Relaxed surfaces of MgHgSi2As4 (I-42m)

Miller indices refer to the conventional cell with roughly a = 5.7 Å, c = 11.7 Å. A slab's termination, or an adsorbate's site, needn't be the most stable one. Unless it was free, the lattice is the bulk crystal's, which may come from another functional.

A (102) slab (20 As, 5 Hg, 5 Mg and 10 Si atoms), relaxed in r2SCAN+rVV10:
40
Lattice="5.5224 0 0 0 16.5058 0 0 0 22.7867" pbc="T T F"
As 4.403 10.69 6.775
As 4.355 2.362 6.877
As 3.853 7.045 7.256
As 3.896 15.255 7.333
Hg 5.088 4.757 7.586
Mg 5.209 13.009 7.577
Si 5.252 8.867 7.815
Si 5.271 0.566 7.918
Hg 3.068 11.071 9.048
Mg 2.935 2.771 9.056
As 1.527 8.893 9.284
As 1.553 0.592 9.365
As 1.476 4.915 9.405
Si 2.804 6.863 9.399
As 1.442 13.162 9.41
Si 2.83 15.074 9.442
As 4.242 6.947 11.32
Hg 5.378 0.862 11.393
As 4.155 3.149 11.354
Si 0.127 5.025 11.362
Mg 0.075 9.115 11.393
Si 0.127 13.205 11.425
As 4.155 15.081 11.433
As 4.242 11.284 11.467
Si 2.83 3.156 13.345
As 1.553 1.132 13.422
As 1.442 5.068 13.376
Si 2.804 11.367 13.388
As 1.476 13.315 13.382
As 1.527 9.337 13.502
Hg 3.068 7.159 13.738
Mg 2.935 15.459 13.731
Si 5.271 1.158 14.869
Si 5.252 9.363 14.971
Mg 5.209 5.221 15.21
Hg 5.088 13.473 15.201
As 3.896 2.975 15.453
As 3.853 11.185 15.531
As 4.355 15.868 15.91
As 4.403 7.54 16.012

A (103) slab (32 As, 8 Hg, 8 Mg and 16 Si atoms), relaxed in r2SCAN+rVV10 with the first 22 atoms held:
64
Lattice="10.6703 0 0 2.8581 10.6687 0 0 0 27.4641" pbc="T T F"
As 1.822 0.973 11.569
As 3.251 6.308 11.569
Hg 4.954 4.39 12.089
Hg 6.383 9.724 12.089
As 7.388 5.199 12.609
As 8.817 10.534 12.609
Si 8.86 3.344 12.911
Si 10.289 8.678 12.911
As 11.095 4.142 13.175
As 12.524 9.476 13.175
Mg 2.096 2.297 13.732
Mg 3.525 7.631 13.732
As 4.465 3.059 14.289
As 5.894 8.394 14.289
Si 6.002 1.251 14.554
Si 7.431 6.585 14.554
As 8.205 2.122 14.855
As 9.634 7.456 14.855
Hg 9.908 0.204 15.375
Hg 11.337 5.539 15.375
As 1.672 1.014 15.895
As 3.101 6.348 15.895
As 2.588 1.075 7.627
Hg 8.702 2.672 7.778
Mg 10.675 0.839 7.854
As 7.213 4.949 7.896
As 3.243 5.669 8.049
As 8.825 10.448 8
Si 6.671 9.981 8.575
Si 5.201 4.461 8.714
As 1.339 4.351 9.097
Hg 10.343 8.82 9.191
As 12.977 9.44 9.32
Si 3.707 7.52 9.64
Si 2.494 2.257 9.671
As 6.029 8.131 9.822
As 4.747 2.709 10.107
Mg 7.765 6.135 10.192
Mg 6.676 1.005 10.331
As 9.006 2.153 10.815
As 10.088 7.108 11.071
Si 10.256 0.173 11.285
Si 11.769 5.44 11.269
Si 4.506 4.521 16.168
Si 5.968 9.787 16.243
As 6.735 5.359 16.476
As 8.206 10.622 16.499
Mg 10.008 8.79 17.118
Mg 8.11 3.33 17.17
As 10.629 3.945 17.298
Si 1.625 2.397 17.837
As 11.905 10.367 17.882
Si 3.312 7.417 17.958
As 5.537 8.528 18.228
As 3.729 3.494 18.251
Hg 5.886 1.599 18.397
Hg 7.75 6.93 18.351
Si 11.344 5.672 18.625
Mg 3.568 10.056 18.869
Si 9.277 1.581 19.122
As 2.917 5.53 19.429
As 10.046 7.36 19.401
As 7.541 2.899 19.821
As 0.823 1.733 19.965

A (001) slab (24 As, 6 Hg, 6 Mg and 12 Si atoms), relaxed in r2SCAN+rVV10 with the first 28 atoms held:
48
Lattice="5.5224 0 0 0 11.0449 0 0 0 32.7188" pbc="T T F"
As 1.35 1.35 11.601
As 4.173 4.173 11.601
As 1.35 6.872 11.601
As 4.173 9.695 11.601
Mg 0 0 13.293
Hg 2.761 2.761 13.293
Mg 0 5.522 13.293
Hg 2.761 8.284 13.293
As 4.173 1.35 14.985
As 1.35 4.173 14.985
As 4.173 6.872 14.985
As 1.35 9.695 14.985
Si 2.761 0 16.359
Si 0 2.761 16.359
Si 2.761 5.522 16.359
Si 0 8.284 16.359
As 1.412 1.412 17.734
As 4.111 4.111 17.734
As 1.412 6.934 17.734
As 4.111 9.633 17.734
Hg 0 0 19.426
Mg 2.761 2.761 19.426
Hg 0 5.522 19.426
Mg 2.761 8.284 19.426
As 4.111 1.412 21.118
As 1.412 4.111 21.118
As 4.111 6.934 21.118
As 1.412 9.633 21.118
Hg 1.326 0.436 6.759
Mg 2.583 2.611 7.878
As 4.427 1.145 8.807
As 1.083 4.432 8.781
As 3.693 7.352 8.755
As 1.841 9.18 8.794
Si 0.01 2.782 10.199
Si 2.696 5.564 10.188
Si 5.506 8.267 10.216
Si 2.83 11.004 10.205
Si 2.752 0.021 22.52
Si 0.065 2.802 22.531
Si 2.778 5.506 22.502
Si 5.454 8.242 22.514
As 1.678 1.671 23.938
As 0.921 6.419 23.925
As 3.859 9.43 23.911
As 4.59 4.591 23.964
Mg 0.186 10.889 24.844
Hg 1.441 8.712 25.964

A (114) slab (40 As, 10 Hg, 10 Mg and 20 Si atoms), relaxed in r2SCAN+rVV10 with the first 24 atoms held:
80
Lattice="10.6703 0 0 4.954 14.5363 0 0 0 26.3786" pbc="T T F"
Hg 3.525 1.386 11.983
Mg 2.096 5.02 11.983
Hg 11.337 8.654 11.983
Mg 9.908 12.288 11.983
As 5.959 2.343 12.081
As 4.465 5.952 12.136
As 13.771 9.611 12.081
As 12.278 13.22 12.136
As 9.666 1.656 13.064
As 8.205 5.372 13.064
As 6.808 8.924 13.064
As 5.347 12.64 13.064
Si 7.431 0.824 13.189
Si 6.002 4.458 13.189
Si 4.573 8.092 13.189
Si 13.814 11.726 13.189
Mg 0.667 0.262 14.395
Hg 9.908 3.896 14.395
Mg 8.479 7.53 14.395
Hg 7.05 11.164 14.395
As 3.036 1.194 14.547
As 1.672 4.853 14.493
As 10.848 8.462 14.547
As 9.484 12.122 14.493
As 2.832 1.11 7.005
As 12.12 4.92 7.041
As 9.26 7.824 7.733
As 13.036 8.357 7.748
As 11.956 10.605 7.678
As 7.921 11.577 7.721
Mg 0.646 0.323 7.783
Hg 9.997 3.942 7.862
As 4.801 3.834 7.957
As 10.931 14.345 8.078
Si 2.612 3.142 8.364
Si 11.406 6.841 8.48
Si 9.754 10.088 8.503
Si 8.709 13.88 8.485
Mg 6.058 2.069 9.414
As 7.571 7.183 9.475
Mg 3.448 9.953 9.514
As 6.157 10.858 9.456
Hg 12.258 12.619 9.493
Hg 5.091 5.635 9.644
As 8.516 3.3 9.78
As 14.89 14.22 9.762
As 1.76 2.84 10.627
Si 10.236 1.877 10.77
Si 8.831 5.534 10.808
As 11.027 6.354 10.756
Si 7.442 9.238 10.816
As 9.578 10.105 10.81
Si 5.95 12.911 10.796
As 8.142 13.692 10.76
As 3.934 7.846 15.448
As 13.188 11.271 15.431
As 6.804 0.598 15.503
As 5.421 4.18 15.455
Si 10.9 10.641 15.618
Si 9.552 14.201 15.586
Si 3.225 3.265 15.655
Si 12.384 7.057 15.653
Mg 7.404 2.909 16.408
Hg 13.652 13.583 16.402
Hg 5.938 6.529 16.524
As 0.297 0.003 17.045
As 8.24 7.442 16.99
Mg 4.021 9.9 16.971
As 6.449 10.655 17.093
As 9.653 3.731 17.194
Si 6.855 12.879 17.208
Mg 12.116 4.747 17.42
As 9.085 13.371 17.84
As 2.927 2.777 17.934
As 11.839 7.18 17.933
As 10.094 11.017 17.877
Si 11.289 2.111 18.359
Si 9.661 6.039 18.394
Si 8.133 9.503 18.365
Hg 12.801 10.21 18.859

A (103) slab (32 As, 8 Hg, 8 Mg and 16 Si atoms), relaxed in r2SCAN+rVV10 with the first 22 atoms held:
64
Lattice="5.5224 0 0 0 20.6138 0 0 0 27.4641" pbc="T T F"
As 4.111 1.508 11.569
As 1.35 11.815 11.569
Hg 0 3.649 12.089
Hg 2.761 13.956 12.089
As 4.111 5.791 12.609
As 1.35 16.098 12.609
Si 0 7.693 12.911
Si 2.761 18 12.911
As 4.173 9.645 13.175
As 1.412 19.952 13.175
Mg 2.761 1.43 13.732
Mg 0 11.737 13.732
As 1.412 3.522 14.289
As 4.173 13.828 14.289
Si 2.761 5.474 14.554
Si 0 15.781 14.554
As 1.35 7.376 14.855
As 4.111 17.683 14.855
Hg 2.761 9.518 15.375
Hg 0 19.825 15.375
As 4.111 1.352 15.895
As 1.35 11.659 15.895
As 3.284 2.126 7.425
As 3.39 6.251 7.798
Mg 0.327 2.043 7.949
As 1.568 15.998 7.915
As 1.998 12.037 8.026
Si 3.725 4.109 8.745
Si 2.707 14.183 8.71
Hg 5.194 7.444 9.047
As 3.749 10.49 9.052
Hg 2.431 18.137 9.061
As 1.126 20.46 9.264
Si 0.075 12.026 9.627
Si 2.681 1.622 9.683
As 1.426 3.655 9.806
As 4.554 14.101 10.035
Mg 0.281 16.319 10.25
Mg 2.689 5.982 10.399
As 1.298 8.076 10.949
As 4.178 18.231 11.01
Si 2.765 9.987 11.246
Si 5.467 20.198 11.298
Si 0.004 3.18 16.218
Si 2.706 13.583 16.166
As 4.06 5.091 16.515
As 1.416 15.549 16.455
Mg 5.451 7.185 17.065
Mg 3.042 17.462 17.214
As 1.792 19.68 17.429
As 4.187 9.512 17.658
Si 2.836 1.141 17.837
Si 5.442 11.545 17.781
As 3.887 13.321 18.201
As 0.988 2.677 18.412
Hg 2.433 5.723 18.417
Hg 5.192 15.644 18.403
Si 0.964 9.058 18.719
Si 5.469 19.598 18.754
As 4.759 1.13 19.438
Mg 3.088 11.124 19.515
As 4.329 17.783 19.549
As 0.629 6.916 19.666
As 0.523 11.041 20.039

A (103) slab (16 As, 4 Hg, 4 Mg and 8 Si atoms), relaxed in r2SCAN+rVV10 with the first 13 atoms held:
32
Lattice="5.5224 0 0 -2.7612 10.3069 0 0 0 26.9071" pbc="T T F"
As 1.412 7.96 11.003
Si 2.761 9.912 11.268
As 4.111 1.508 11.569
Hg 0 3.649 12.089
As -1.412 5.791 12.609
Si 0 7.693 12.911
As -1.35 9.645 13.175
Mg 2.761 1.43 13.732
As 1.412 3.522 14.289
Si 2.761 5.474 14.554
As 1.35 7.376 14.855
Hg 2.761 9.518 15.375
As 4.111 1.352 15.895
As 3.301 2.018 7.4
As 3.487 6.26 7.792
Mg 0.277 1.931 8.078
Si 3.549 4.074 8.556
Hg -0.27 7.45 9.132
As -1.554 10.077 9.258
Si 2.675 1.571 9.683
As 1.454 3.637 9.798
Mg 2.785 5.92 10.383
Si -0.005 3.221 16.216
As -1.369 5.16 16.51
Mg 0.194 7.161 17.2
As -1.085 9.378 17.468
Si 2.794 1.142 17.837
As 1.054 2.772 18.365
Hg 2.306 5.166 18.431
Si 2.538 9.255 18.74
As 4.465 0.98 19.53
As 1.493 7.388 19.507
